Relaxed point defects in Mg8ZnN6 (P63/mcm)

Each is one defect in a periodic cell, named by the atoms that it adds and removes. Nearby atoms may have rearranged, and its site needn't be the most stable one. Unless it was free, the lattice is the bulk crystal's, which may come from another functional.

Ag in place of one Mg atom (AgMg47N36Zn6, atomic moments summing to 0.8 μB), loosely relaxed in r2SCAN:
90
Lattice="8.9121 5.1454 0 0 10.2908 0 0 0 12.1677" pbc="T T T"
N 0.007 0.004 0.004
N 5.945 3.434 0.001
N 2.971 5.141 0.003
N 5.944 6.867 0.01
N 2.967 8.569 0
N 8.91 12.001 0.008
Mg 1.991 3.434 0.97
Mg 4.933 5.149 0.96
Mg 1.982 6.829 0.956
Mg 7.974 6.892 0.966
Mg 4.958 8.596 0.956
Mg 1.957 10.286 0.955
Mg 7.888 10.26 0.966
Mg 4.971 11.996 0.961
Mg 7.933 13.75 0.96
N 2.21 3.402 3.04
Mg 5.943 3.438 3.039
Ag 0.104 3.575 3.038
Zn 3.002 5.183 3.039
N 4.955 5.159 3.04
N 1.966 6.827 3.039
N 7.911 6.784 3.039
Mg 5.929 6.88 3.038
Mg 2.951 8.548 3.04
N 4.93 8.58 3.04
Zn 0.025 10.279 3.039
N 1.967 10.267 3.04
Zn 5.834 10.293 3.039
N 7.749 10.408 3.039
Mg 3.017 11.932 3.043
N 4.97 12.017 3.04
Mg 8.896 12.026 3.04
N 7.927 13.758 3.04
Mg 1.99 3.435 5.11
Mg 4.934 5.149 5.12
Mg 1.981 6.828 5.122
Mg 7.974 6.891 5.111
Mg 4.959 8.594 5.124
Mg 1.957 10.285 5.126
Mg 7.889 10.261 5.112
Mg 4.973 11.995 5.119
Mg 7.933 13.75 5.12
N 0.007 0.004 6.076
N 5.945 3.433 6.078
N 2.971 5.142 6.076
N 5.944 6.866 6.071
N 2.966 8.567 6.078
N 5.937 10.284 6.086
N 2.975 11.995 6.086
N 8.911 12.002 6.073
N 0.002 3.427 6.172
Mg 3.944 3.451 7.049
Mg 6.967 5.159 7.043
Mg 6.924 11.972 7.048
Mg 0.983 1.687 7.066
Mg 1.013 5.131 7.059
Mg 3.943 6.832 7.051
Mg 0.975 8.593 7.053
Mg 6.915 8.594 7.068
Mg 3.989 10.286 7.052
N 0.99 1.689 9.123
N 3.957 3.44 9.123
N 1.008 5.144 9.124
Zn 2.97 5.141 9.123
N 6.949 5.146 9.124
N 3.951 6.842 9.124
Mg 0.002 6.855 9.126
Mg 5.938 6.857 9.123
N 0.981 8.582 9.124
Mg 2.97 8.573 9.123
N 6.914 8.582 9.124
Mg 8.911 8.569 9.125
Zn 0.002 10.288 9.124
N 3.977 10.284 9.123
Zn 5.942 10.289 9.123
Mg 2.977 12.002 9.124
N 6.925 11.989 9.124
Mg 5.947 13.723 9.122
Mg 0.984 1.686 11.18
Mg 3.945 3.449 11.196
Mg 1.015 5.132 11.188
Mg 6.967 5.159 11.204
Mg 3.942 6.832 11.198
Mg 0.975 8.593 11.196
Mg 6.914 8.594 11.18
Mg 3.989 10.287 11.193
Mg 6.923 11.973 11.2
N 0.003 3.428 12.073
N 5.935 10.285 12.161
N 2.975 11.994 12.16

Na in place of one Zn atom (Mg112N84NaZn13, charge -1), relaxed in r2SCAN:
210
Lattice="5.9414 0 -12.1677 2.9707 15.4362 0 14.8535 5.1454 0" pbc="T T T"
N 17.822 13.722 -12.165
N 8.913 15.437 -12.113
Mg 7.937 3.448 -11.201
Mg 13.879 3.453 -11.203
Mg 10.867 5.144 -11.203
Mg 16.812 5.147 -11.201
Mg 7.935 6.834 -11.202
Mg 13.876 6.838 -11.203
Mg 19.8 6.876 -11.151
Mg 10.906 8.599 -11.203
Mg 16.84 8.608 -11.199
Mg 7.891 10.282 -11.198
Mg 13.833 10.296 -11.203
Mg 19.778 10.301 -11.197
Mg 10.903 11.988 -11.202
Mg 16.852 11.983 -11.198
Mg 13.884 13.743 -11.198
Mg 19.815 13.752 -11.198
Mg 16.8 15.432 -11.199
Mg 13.887 17.128 -11.199
Mg 19.809 17.124 -11.198
Mg 22.768 18.853 -11.151
Mg 10.912 15.435 -11.15
Mg 8.958 1.738 -9.125
N 4.861 1.878 -9.126
Mg 5.945 3.484 -9.126
N 7.939 3.45 -9.126
Mg 11.898 3.45 -9.125
N 13.877 3.452 -9.125
Zn 8.917 5.145 -9.125
N 10.88 5.152 -9.126
Zn 14.854 5.15 -9.127
N 16.81 5.15 -9.126
N 7.933 6.839 -9.125
N 13.865 6.846 -9.126
Mg 5.949 6.892 -9.124
Mg 11.883 6.861 -9.126
Mg 17.782 6.89 -9.127
Mg 8.922 8.553 -9.124
N 10.904 8.584 -9.125
Mg 14.828 8.579 -9.126
N 16.799 8.617 -9.126
N 7.904 10.24 -9.125
Zn 11.878 10.289 -9.125
N 13.838 10.292 -9.125
Zn 17.837 10.279 -9.125
N 19.794 10.343 -9.125
Mg 8.908 11.955 -9.125
N 10.9 11.983 -9.126
Mg 14.875 11.983 -9.125
N 16.856 11.988 -9.125
N 7.827 13.561 -9.126
Mg 11.927 13.692 -9.126
N 13.913 13.704 -9.125
Mg 17.823 13.722 -9.125
N 19.809 13.751 -9.125
Na 8.912 15.436 -9.129
N 11.079 15.434 -9.124
Zn 14.834 15.432 -9.125
N 16.805 15.427 -9.125
Zn 20.799 15.456 -9.125
Mg 17.793 17.144 -9.126
N 19.764 17.118 -9.127
N 13.915 17.162 -9.125
Mg 20.748 18.843 -9.126
Mg 4.943 1.728 -7.101
Mg 4.924 5.153 -7.054
Mg 16.841 8.604 -7.053
Mg 7.892 10.285 -7.053
Mg 10.902 11.986 -7.05
Mg 16.851 11.98 -7.052
Mg 7.912 13.71 -7.101
Mg 13.884 13.741 -7.054
Mg 19.815 13.753 -7.052
Mg 10.908 15.436 -7.1
Mg 16.802 15.435 -7.052
Mg 13.888 17.131 -7.053
Mg 19.809 17.126 -7.055
Mg 7.937 3.448 -7.05
Mg 10.869 5.146 -7.048
Mg 16.81 5.149 -7.049
Mg 7.936 6.834 -7.048
Mg 13.878 6.836 -7.047
Mg 10.908 8.598 -7.047
Mg 13.833 10.292 -7.048
Mg 16.853 18.893 -7.047
N 5.947 3.444 -6.068
N 11.889 3.433 -6.082
N 8.916 5.148 -6.082
N 14.85 5.148 -6.076
N 5.94 6.866 -6.08
N 11.884 6.86 -6.083
N 17.81 6.866 -6.069
N 8.911 8.571 -6.079
N 14.85 8.578 -6.082
N 5.938 10.29 -6.08
N 11.884 10.286 -6.08
N 17.823 10.295 -6.08
N 8.915 11.994 -6.066
N 14.857 12.005 -6.078
N 5.924 13.72 -6.071
N 11.891 13.709 -6.067
N 17.823 13.722 -6.083
N 8.911 15.436 -6.137
N 14.857 15.436 -6.078
N 11.894 17.161 -6.065
N 17.821 17.151 -6.082
Mg 6.907 1.675 -5.139
Mg 3.946 3.452 -5.121
Mg 9.897 3.456 -5.115
Mg 6.96 5.147 -5.115
Mg 12.897 5.145 -5.105
Mg 3.948 6.842 -5.113
Mg 9.893 6.839 -5.113
Mg 15.829 6.841 -5.107
Mg 6.914 8.597 -5.114
Mg 12.864 8.594 -5.108
Mg 9.93 10.288 -5.116
Mg 15.866 10.292 -5.113
Mg 6.914 11.99 -5.122
Mg 12.86 11.98 -5.115
Mg 15.833 13.744 -5.112
Mg 9.877 13.762 -5.138
Mg 6.972 15.437 -5.133
Mg 12.9 15.435 -5.123
Mg 18.835 15.441 -5.111
Mg 15.838 17.133 -5.107
Mg 18.799 18.891 -5.105
Mg 5.943 3.43 -3.064
Mg 8.912 12.007 -3.064
N 9.892 13.736 -3.054
Mg 11.88 13.721 -3.066
N 9.892 17.136 -3.055
Mg 11.879 17.152 -3.064
Mg 2.97 1.715 -3.041
N 3.954 3.444 -3.048
N 9.894 3.444 -3.042
Zn 2.972 5.145 -3.045
N 6.947 5.147 -3.041
Zn 8.912 5.145 -3.042
N 12.89 5.147 -3.029
Zn 14.854 5.145 -3.034
N 3.955 6.849 -3.041
N 9.895 6.848 -3.042
N 15.835 6.845 -3.03
Mg 5.943 6.863 -3.047
Mg 11.884 6.86 -3.013
N 6.925 8.591 -3.041
Mg 8.913 8.576 -3.042
N 12.867 8.589 -3.035
Mg 14.856 8.574 -3.018
N 3.975 10.293 -3.041
Zn 5.94 10.294 -3.045
N 9.919 10.291 -3.042
Zn 11.885 10.291 -3.039
N 15.86 10.291 -3.041
N 6.923 11.994 -3.048
N 12.867 11.993 -3.042
Mg 14.855 12.006 -3.042
Mg 5.939 13.723 -3.042
N 15.837 13.735 -3.041
Mg 17.825 13.722 -3.041
N 6.948 15.437 -3.049
Zn 8.909 15.436 -3.047
N 12.886 15.436 -3.048
Zn 14.851 15.437 -3.042
N 15.833 17.139 -3.035
Mg 17.823 17.155 -3.019
Mg 14.853 18.871 -3.018
N 18.804 18.882 -3.029
Mg 3.953 3.451 -0.974
Mg 9.884 3.451 -0.97
Mg 6.955 5.141 -0.97
Mg 3.948 6.839 -0.969
Mg 9.886 6.84 -0.968
Mg 6.92 8.602 -0.969
Mg 12.861 8.602 -0.961
Mg 3.988 10.29 -0.967
Mg 9.925 10.302 -0.971
Mg 15.873 10.292 -0.968
Mg 6.92 11.986 -0.975
Mg 12.857 11.991 -0.972
Mg 9.892 13.741 -0.979
Mg 15.825 13.741 -0.968
Mg 6.957 15.435 -0.971
Mg 12.89 15.436 -0.976
Mg 9.895 17.129 -0.979
Mg 15.826 17.129 -0.961
Mg 0.974 1.674 -0.947
Mg 12.921 5.148 -0.945
Mg 3.941 13.761 -0.946
N 2.984 1.724 -0.013
N 5.947 3.431 -0.003
N 2.975 5.147 -0.002
N 8.909 5.147 -0.002
N 5.942 6.861 -0.003
N 11.87 6.867 -0.016
N 2.97 8.571 -0.005
N 8.908 8.58 -0.005
N 14.86 8.59 -0.017
N 5.942 10.289 -0.002
N 11.882 10.296 -0.003
N 2.973 11.992 -0.018
N 8.915 12.007 -0.001
N 14.852 12.011 -0.004
N 5.951 13.711 -0.015
N 8.915 15.435 -0.009
N 14.848 15.435 -0.004
N 11.877 17.148 -0.001
N 14.839 18.866 -0.018

Na in place of one Zn atom (Mg112N84NaZn13, atomic moments summing to 0.7 μB), relaxed in r2SCAN:
210
Lattice="5.9414 0 -12.1677 2.9707 15.4362 0 14.8535 5.1454 0" pbc="T T T"
N 8.911 15.439 -12.097
Mg 7.947 3.454 -11.205
Mg 13.879 3.451 -11.205
Mg 10.872 5.146 -11.204
Mg 16.804 5.141 -11.207
Mg 7.938 6.836 -11.203
Mg 13.875 6.837 -11.205
Mg 19.795 6.882 -11.18
Mg 10.908 8.595 -11.202
Mg 16.839 8.613 -11.208
Mg 7.89 10.279 -11.203
Mg 13.836 10.294 -11.205
Mg 19.773 10.303 -11.207
Mg 10.909 11.981 -11.206
Mg 16.847 11.987 -11.205
Mg 13.888 13.745 -11.206
Mg 19.813 13.745 -11.203
Mg 10.917 15.438 -11.165
Mg 16.804 15.434 -11.204
Mg 13.896 17.13 -11.205
Mg 19.807 17.115 -11.204
Mg 22.761 18.843 -11.17
Mg 8.966 1.752 -9.125
N 4.859 1.886 -9.128
Mg 11.901 3.447 -9.125
N 13.88 3.447 -9.125
Mg 5.977 3.49 -9.127
N 7.953 3.458 -9.126
N 10.887 5.149 -9.127
Zn 14.844 5.149 -9.13
N 16.803 5.145 -9.127
Zn 8.929 5.154 -9.126
N 7.93 6.84 -9.126
N 13.87 6.849 -9.126
Mg 5.95 6.876 -9.124
Mg 11.886 6.862 -9.127
Mg 17.762 6.873 -9.129
Mg 8.92 8.559 -9.124
N 10.903 8.584 -9.125
Mg 14.837 8.577 -9.127
N 16.821 8.62 -9.127
N 7.895 10.253 -9.126
Zn 11.884 10.282 -9.127
N 13.846 10.293 -9.126
Zn 17.827 10.291 -9.125
N 19.779 10.32 -9.125
Mg 8.924 11.952 -9.127
N 10.908 11.982 -9.127
Mg 14.864 11.992 -9.126
N 16.848 11.99 -9.125
N 7.822 13.56 -9.128
Mg 11.92 13.688 -9.126
N 13.905 13.724 -9.126
Mg 17.822 13.721 -9.124
N 19.808 13.735 -9.125
Na 8.909 15.434 -9.129
N 11.077 15.445 -9.126
Zn 14.848 15.437 -9.123
N 16.811 15.428 -9.126
Zn 20.796 15.435 -9.124
Mg 17.802 17.145 -9.126
N 19.78 17.104 -9.126
N 13.917 17.155 -9.126
Mg 20.733 18.844 -9.126
Mg 4.939 1.734 -7.076
Mg 7.905 13.7 -7.085
Mg 10.915 15.438 -7.088
Mg 7.947 3.455 -7.047
Mg 10.874 5.148 -7.048
Mg 16.802 5.144 -7.045
Mg 4.92 5.154 -7.044
Mg 7.939 6.836 -7.048
Mg 13.878 6.836 -7.046
Mg 10.909 8.595 -7.048
Mg 16.84 8.607 -7.045
Mg 7.889 10.281 -7.048
Mg 13.836 10.291 -7.047
Mg 10.907 11.98 -7.048
Mg 16.847 11.984 -7.046
Mg 13.887 13.743 -7.049
Mg 19.814 13.744 -7.047
Mg 16.806 15.436 -7.048
Mg 13.896 17.133 -7.049
Mg 19.806 17.118 -7.048
Mg 16.852 18.891 -7.045
N 8.91 15.439 -6.157
N 5.946 3.442 -6.082
N 11.889 3.435 -6.079
N 8.919 5.149 -6.083
N 14.851 5.146 -6.073
N 5.941 6.861 -6.084
N 11.887 6.86 -6.081
N 17.812 6.866 -6.081
N 8.912 8.57 -6.081
N 14.853 8.577 -6.081
N 5.935 10.285 -6.081
N 11.885 10.286 -6.082
N 17.822 10.295 -6.081
N 8.911 11.994 -6.078
N 14.857 12.006 -6.079
N 5.926 13.716 -6.079
N 11.892 13.714 -6.076
N 17.823 13.72 -6.084
N 14.858 15.436 -6.08
N 11.897 17.161 -6.077
N 17.821 17.15 -6.078
Mg 6.913 1.679 -5.138
Mg 3.945 3.456 -5.115
Mg 9.897 3.457 -5.114
Mg 6.962 5.147 -5.116
Mg 12.9 5.145 -5.104
Mg 3.947 6.843 -5.109
Mg 9.895 6.839 -5.112
Mg 15.829 6.839 -5.107
Mg 6.914 8.595 -5.114
Mg 12.864 8.596 -5.109
Mg 9.929 10.289 -5.118
Mg 15.866 10.293 -5.109
Mg 6.909 11.98 -5.116
Mg 12.861 11.981 -5.117
Mg 15.835 13.746 -5.11
Mg 9.878 13.759 -5.143
Mg 6.969 15.434 -5.135
Mg 12.905 15.439 -5.12
Mg 18.835 15.436 -5.108
Mg 15.838 17.132 -5.106
Mg 18.801 18.888 -5.104
Mg 5.944 3.43 -3.062
Mg 8.913 12.01 -3.067
N 9.894 13.739 -3.061
Mg 11.881 13.722 -3.07
N 6.949 15.438 -3.053
N 9.893 17.137 -3.059
Mg 11.881 17.153 -3.067
Mg 2.97 1.715 -3.038
N 3.955 3.445 -3.046
N 9.896 3.444 -3.043
Zn 2.972 5.145 -3.039
N 6.947 5.147 -3.045
Zn 8.913 5.144 -3.043
N 12.891 5.148 -3.027
Zn 14.854 5.146 -3.037
N 3.955 6.848 -3.04
N 9.895 6.848 -3.041
N 15.835 6.847 -3.029
Mg 5.944 6.862 -3.042
Mg 11.883 6.86 -3.022
N 6.926 8.59 -3.043
Mg 8.914 8.577 -3.044
N 12.866 8.59 -3.037
Mg 14.855 8.575 -3.022
N 3.975 10.293 -3.038
Zn 5.94 10.292 -3.04
N 9.918 10.293 -3.046
Zn 11.883 10.293 -3.046
N 15.859 10.291 -3.038
N 6.924 11.994 -3.046
N 12.867 11.995 -3.045
Mg 14.855 12.007 -3.042
Mg 5.94 13.724 -3.04
N 15.838 13.735 -3.04
Mg 17.827 13.722 -3.036
Zn 8.911 15.438 -3.049
N 12.887 15.438 -3.049
Zn 14.853 15.436 -3.043
N 15.834 17.139 -3.035
Mg 17.824 17.155 -3.017
Mg 14.855 18.87 -3.021
N 18.805 18.884 -3.026
Mg 9.886 3.449 -0.973
Mg 3.954 3.452 -0.973
Mg 6.959 5.141 -0.974
Mg 3.95 6.838 -0.969
Mg 9.886 6.839 -0.97
Mg 6.922 8.601 -0.971
Mg 12.856 8.606 -0.968
Mg 3.988 10.29 -0.966
Mg 9.925 10.302 -0.976
Mg 15.875 10.292 -0.967
Mg 6.921 11.985 -0.973
Mg 12.856 11.992 -0.976
Mg 9.893 13.744 -0.985
Mg 15.826 13.739 -0.969
Mg 6.963 15.437 -0.975
Mg 12.891 15.433 -0.978
Mg 9.896 17.128 -0.982
Mg 15.823 17.121 -0.966
Mg 0.977 1.679 -0.949
Mg 12.915 5.145 -0.947
Mg 3.941 13.759 -0.945
N 2.985 1.723 -0.006
N 5.948 3.433 -0.007
N 2.977 5.148 -0.001
N 8.909 5.146 -0.003
N 5.944 6.86 -0.006
N 11.871 6.867 -0.004
N 2.972 8.569 -0.004
N 8.911 8.579 -0.003
N 14.858 8.59 -0.004
N 5.944 10.286 -0.002
N 11.881 10.298 -0.002
N 2.97 11.992 -0.007
N 8.917 12.008 -0.003
N 14.853 12.007 0.001
N 5.951 13.716 -0.007
N 11.88 13.721 0.001
N 8.917 15.435 -0.011
N 14.848 15.429 -0.003
N 11.877 17.148 -0.004
N 14.84 18.861 -0.01

Tl in place of one Zn atom (Mg48N36TlZn5, charge +1), loosely relaxed in r2SCAN:
90
Lattice="8.9121 5.1454 0 0 10.2908 0 0 0 12.1677" pbc="T T T"
N 2.97 5.143 0.003
N 5.937 6.866 0.002
N 2.978 12.004 -0.001
N 0.001 0.001 0.082
Mg 7.886 6.923 0.935
Mg 2.05 10.288 0.936
Mg 7.893 13.672 0.937
Mg 1.996 3.458 0.959
Mg 4.917 5.143 0.958
Mg 1.998 6.832 0.958
Mg 4.969 8.611 0.959
Mg 7.887 10.295 0.96
Mg 4.972 11.979 0.96
Tl 0.007 0.019 3.038
Mg 3.016 1.766 3.042
N 1.99 3.445 3.043
Mg 5.881 3.424 3.046
Mg 0.023 3.498 3.045
Zn 2.97 5.142 3.042
N 4.93 5.145 3.043
Mg 0.026 6.805 3.043
N 1.992 6.841 3.043
Mg 5.867 6.869 3.036
N 7.83 7.013 3.042
Mg 3.013 8.516 3.049
N 4.969 8.609 3.043
N 2.153 10.286 3.043
Zn 5.943 10.294 3.042
N 7.892 10.299 3.042
N 4.972 11.984 3.043
N 7.849 13.593 3.042
Mg 1.998 3.458 5.127
Mg 4.918 5.146 5.127
Mg 1.997 6.83 5.127
Mg 7.885 6.919 5.149
Mg 4.973 8.609 5.126
Mg 2.047 10.29 5.149
Mg 7.887 10.295 5.125
Mg 4.971 11.977 5.125
Mg 7.896 13.674 5.147
N 0 0.001 6.005
N 2.97 5.143 6.083
N 5.937 6.866 6.089
N 2.978 8.574 6.083
N 8.908 8.581 6.085
N 5.942 10.291 6.091
N 2.977 12.004 6.087
N 8.909 12.001 6.086
N 5.94 13.716 6.085
Mg 0.974 1.688 7.043
Mg 6.957 5.143 7.044
Mg 0.978 8.595 7.045
Mg 3.949 3.448 7.058
Mg 1.012 5.141 7.059
Mg 3.948 6.838 7.058
Mg 6.909 8.616 7.075
Mg 4.007 10.288 7.074
Mg 6.909 11.967 7.073
N 0.978 1.691 9.127
Mg 2.967 1.713 9.124
Mg 0.001 3.425 9.13
N 3.952 3.438 9.126
Mg 5.941 3.432 9.129
N 1.003 5.141 9.127
Zn 2.97 5.143 9.126
N 6.952 5.142 9.127
N 3.953 6.844 9.127
Mg 0.002 6.86 9.126
Mg 5.942 6.857 9.123
N 0.979 8.59 9.126
Mg 2.968 8.574 9.131
N 6.922 8.587 9.127
Zn -0.001 10.288 9.126
N 3.977 10.287 9.126
Zn 5.942 10.29 9.125
N 6.923 11.989 9.126
Mg 0.976 1.687 11.21
Mg 3.947 3.447 11.194
Mg 1.014 5.142 11.194
Mg 6.957 5.144 11.209
Mg 3.95 6.836 11.195
Mg 0.977 8.595 11.209
Mg 6.907 8.616 11.178
Mg 4.009 10.291 11.177
Mg 6.909 11.965 11.179
N 2.978 8.575 12.164
N 8.908 8.581 12.165
N 5.942 10.292 12.163
N 8.909 12.001 12.166
N 5.939 13.716 12.164

Tl in place of one Zn atom (Mg48N36TlZn5, charge -1), relaxed in r2SCAN:
90
Lattice="8.9121 5.1454 0 0 10.2908 0 0 0 12.1677" pbc="T T T"
N 2.974 5.138 0.001
N 0.004 10.285 0.056
Mg 7.885 6.923 0.944
Mg 2.063 10.281 0.945
Mg 7.893 13.652 0.945
Mg 1.999 3.447 0.958
Mg 4.927 5.135 0.958
Mg 1.998 6.827 0.96
Mg 4.975 8.599 0.961
Mg 7.892 10.284 0.961
Mg 4.976 11.969 0.962
Tl 0.008 0.005 2.983
Mg 3.022 1.759 3.043
N 1.995 3.439 3.042
Mg 5.882 3.41 3.044
Mg 0.028 3.49 3.049
Zn 2.973 5.139 3.043
N 4.934 5.135 3.042
Mg 0.027 6.79 3.047
N 1.993 6.835 3.044
Mg 5.872 6.862 3.047
N 7.822 7.029 3.042
Mg 3.02 8.51 3.046
N 4.97 8.595 3.039
N 2.185 10.28 3.049
Zn 5.945 10.285 3.04
N 7.896 10.286 3.04
N 4.972 11.975 3.04
N 7.835 13.554 3.045
Mg 2 3.447 5.127
Mg 4.926 5.136 5.127
Mg 1.999 6.827 5.129
Mg 7.896 6.903 5.132
Mg 4.973 8.603 5.12
Mg 2.042 10.283 5.134
Mg 7.888 10.287 5.119
Mg 4.974 11.968 5.121
Mg 7.901 13.671 5.133
N 0.006 10.283 6.029
N 0.004 3.429 6.091
N 2.976 5.135 6.084
N 0.004 6.846 6.095
N 5.941 6.856 6.092
N 2.982 8.565 6.096
N 5.946 10.283 6.094
N 2.982 12.001 6.097
N 5.942 13.711 6.097
Mg 0.977 1.676 7.046
Mg 6.971 5.137 7.047
Mg 0.98 8.594 7.047
Mg 3.955 3.44 7.06
Mg 1.017 5.134 7.059
Mg 3.956 6.83 7.058
Mg 6.919 8.598 7.068
Mg 4.004 10.283 7.068
Mg 6.918 11.967 7.067
N 0.985 1.688 9.125
Mg 0.008 3.418 9.129
N 3.958 3.433 9.126
N 1.007 5.135 9.125
Zn 2.974 5.138 9.124
N 6.954 5.136 9.126
N 3.959 6.839 9.125
Mg 5.948 6.848 9.128
Mg 0.008 6.855 9.125
N 0.986 8.581 9.125
Mg 2.972 8.566 9.123
N 6.928 8.579 9.122
Zn 0.004 10.281 9.129
N 3.98 10.281 9.122
Zn 5.945 10.283 9.115
Mg 2.971 11.999 9.122
N 6.928 11.984 9.121
Mg 5.946 13.717 9.124
Mg 0.977 1.676 11.205
Mg 3.952 3.442 11.191
Mg 1.016 5.137 11.191
Mg 6.969 5.137 11.205
Mg 3.952 6.832 11.191
Mg 0.978 8.597 11.204
Mg 6.912 8.608 11.174
Mg 4.007 10.283 11.175
Mg 6.915 11.962 11.175
N 0.002 3.431 12.148
N 0.004 6.846 12.15
N 5.938 6.859 12.151
N 2.983 8.563 12.154
N 5.946 10.284 12.156
N 2.984 12.001 12.154
N 5.94 13.708 12.152

Tl in place of one Zn atom (Mg48N36TlZn5, atomic moments summing to 0.5 μB), relaxed in r2SCAN:
90
Lattice="8.9121 5.1454 0 0 10.2908 0 0 0 12.1677" pbc="T T T"
N 2.97 5.144 0.002
N 0 0.001 0.068
Mg 7.887 6.922 0.943
Mg 2.051 10.288 0.941
Mg 7.892 13.67 0.944
Mg 1.995 3.457 0.959
Mg 4.92 5.142 0.957
Mg 1.996 6.833 0.959
Mg 4.968 8.611 0.961
Mg 7.887 10.293 0.961
Mg 4.972 11.977 0.962
Tl 0.006 0.017 3.039
Mg 3.017 1.766 3.041
N 1.99 3.446 3.043
Mg 5.879 3.42 3.046
Mg 0.023 3.498 3.046
Zn 2.97 5.144 3.042
N 4.93 5.144 3.041
Mg 0.024 6.801 3.042
N 1.99 6.841 3.043
Mg 5.868 6.87 3.038
N 7.823 7.027 3.042
Mg 3.015 8.517 3.047
N 4.967 8.606 3.042
N 2.169 10.287 3.043
Zn 5.942 10.292 3.042
N 7.892 10.297 3.042
N 4.97 11.983 3.043
N 7.839 13.576 3.043
Mg 1.998 3.456 5.127
Mg 4.92 5.146 5.126
Mg 1.995 6.832 5.128
Mg 7.884 6.92 5.143
Mg 4.972 8.608 5.124
Mg 2.047 10.291 5.141
Mg 7.885 10.295 5.123
Mg 4.97 11.977 5.124
Mg 7.895 13.672 5.142
N 0.001 0 6.018
N 5.938 3.427 6.092
N 2.971 5.143 6.084
N -0.001 6.853 6.094
N 5.935 6.864 6.096
N 2.979 8.573 6.089
N 8.911 8.583 6.091
N 5.942 10.291 6.094
N 2.977 12.006 6.095
Mg 0.972 1.684 7.045
Mg 6.964 5.143 7.047
Mg 0.976 8.6 7.045
Mg 3.95 3.447 7.059
Mg 1.014 5.141 7.06
Mg 3.947 6.839 7.059
Mg 6.912 8.612 7.073
Mg 4.004 10.288 7.074
Mg 6.911 11.971 7.072
N 0.979 1.694 9.127
Mg 2.967 1.714 9.122
Mg 0.002 3.426 9.131
N 3.953 3.439 9.126
Mg 5.942 3.433 9.13
N 1.003 5.142 9.127
Zn 2.97 5.144 9.126
N 6.95 5.143 9.128
N 3.953 6.845 9.127
Mg 0.003 6.862 9.125
Mg 5.942 6.857 9.125
N 0.98 8.589 9.125
Mg 2.968 8.574 9.129
N 6.923 8.586 9.126
Zn -0.001 10.288 9.126
N 3.976 10.288 9.127
Zn 5.942 10.29 9.125
N 6.923 11.99 9.126
Mg 0.974 1.683 11.208
Mg 3.947 3.449 11.192
Mg 1.013 5.144 11.194
Mg 6.962 5.146 11.208
Mg 3.95 6.837 11.194
Mg 0.973 8.602 11.206
Mg 6.908 8.612 11.179
Mg 4.003 10.292 11.18
Mg 6.912 11.969 11.18
N -0.001 6.856 12.159
N 5.935 6.866 12.164
N 2.977 8.571 12.157
N 8.909 8.582 12.157
N 5.942 10.292 12.16
N 2.978 12.009 12.16
N 5.937 13.716 12.158

Sn in place of one N atom (Mg48N35SnZn6, charge -1), relaxed in r2SCAN:
90
Lattice="8.9121 5.1454 0 0 10.2908 0 0 0 12.1677" pbc="T T T"
N 5.852 6.81 0.002
N 0.001 10.173 -0.001
N 5.843 10.347 -0.001
N 3.055 11.955 0
N 5.94 13.719 0.007
Mg 2.312 3.472 1.043
Mg 4.933 5.172 0.958
Mg 7.787 6.555 1.042
Mg 2.016 6.855 1.013
Mg 4.944 8.613 1.014
Mg 1.958 10.271 1.015
Mg 7.728 10.561 1.04
Mg 4.94 11.98 0.958
Mg 7.954 13.725 0.957
Mg 0 3.43 2.796
Mg 5.942 3.431 3.008
N 4.945 5.15 3.049
N 4.954 12.002 3.047
N 7.929 13.73 3.048
N 2.036 3.445 3.099
Zn 2.979 5.152 3.107
N 7.905 6.812 3.098
Mg 0.016 6.868 3.111
N 2 6.854 3.081
Mg 5.927 6.871 3.109
Mg 2.97 8.577 3.125
N 4.951 8.599 3.081
Zn 0.002 10.283 3.104
N 1.965 10.283 3.082
Zn 5.933 10.296 3.103
N 7.886 10.334 3.096
Mg 2.97 11.99 3.109
Mg 1.951 3.455 5.11
Mg 4.932 5.137 5.116
Mg 1.991 6.827 5.141
Mg 7.957 6.875 5.109
Mg 4.977 8.603 5.142
Mg 1.946 10.303 5.142
Mg 7.918 10.253 5.108
Mg 4.971 11.994 5.115
Mg 7.924 13.744 5.115
N -0.001 3.43 6.081
N 5.941 3.429 6.09
N 2.971 5.145 6.082
N 0 6.862 6.081
N 5.939 6.858 6.085
N 2.97 8.574 6.071
N 0 10.289 6.083
N 5.941 10.29 6.082
N 2.973 12.003 6.085
Mg 3.935 3.453 7.023
Mg 6.966 5.148 7.023
Mg 3.939 6.845 7.049
Mg 0.99 8.596 7.049
Mg 3.98 10.276 7.05
Mg 6.92 11.968 7.022
Mg 0.951 1.727 7.056
Mg 0.995 5.104 7.055
Mg 6.962 8.598 7.056
Mg 5.943 6.842 9.045
Mg 5.94 13.719 9.045
N 1.005 1.659 9.068
Mg 2.983 1.721 9.052
N 3.96 3.445 9.083
Zn 2.979 5.146 9.061
N 6.947 5.13 9.084
N 1.025 5.182 9.066
N 3.958 6.847 9.116
N 0.984 8.577 9.115
N 6.876 8.583 9.066
N 3.967 10.288 9.118
Zn 5.933 10.295 9.062
N 6.913 11.993 9.083
Mg 8.897 12.012 9.051
Zn 8.91 15.423 9.059
Mg 2.97 8.573 9.161
Mg 8.911 8.575 9.368
Mg 1.121 1.405 11.123
Mg 1.188 5.413 11.122
Mg 6.599 8.606 11.123
Mg 3.965 3.456 11.151
Mg 6.955 5.118 11.151
Mg 3.975 6.827 11.206
Mg 0.957 8.576 11.206
Mg 3.978 10.314 11.207
Mg 6.898 11.99 11.151
Sn 0 3.429 12.166
N 3.073 5.202 12.165
N 2.971 8.576 12.154
N 8.91 12.106 12.164
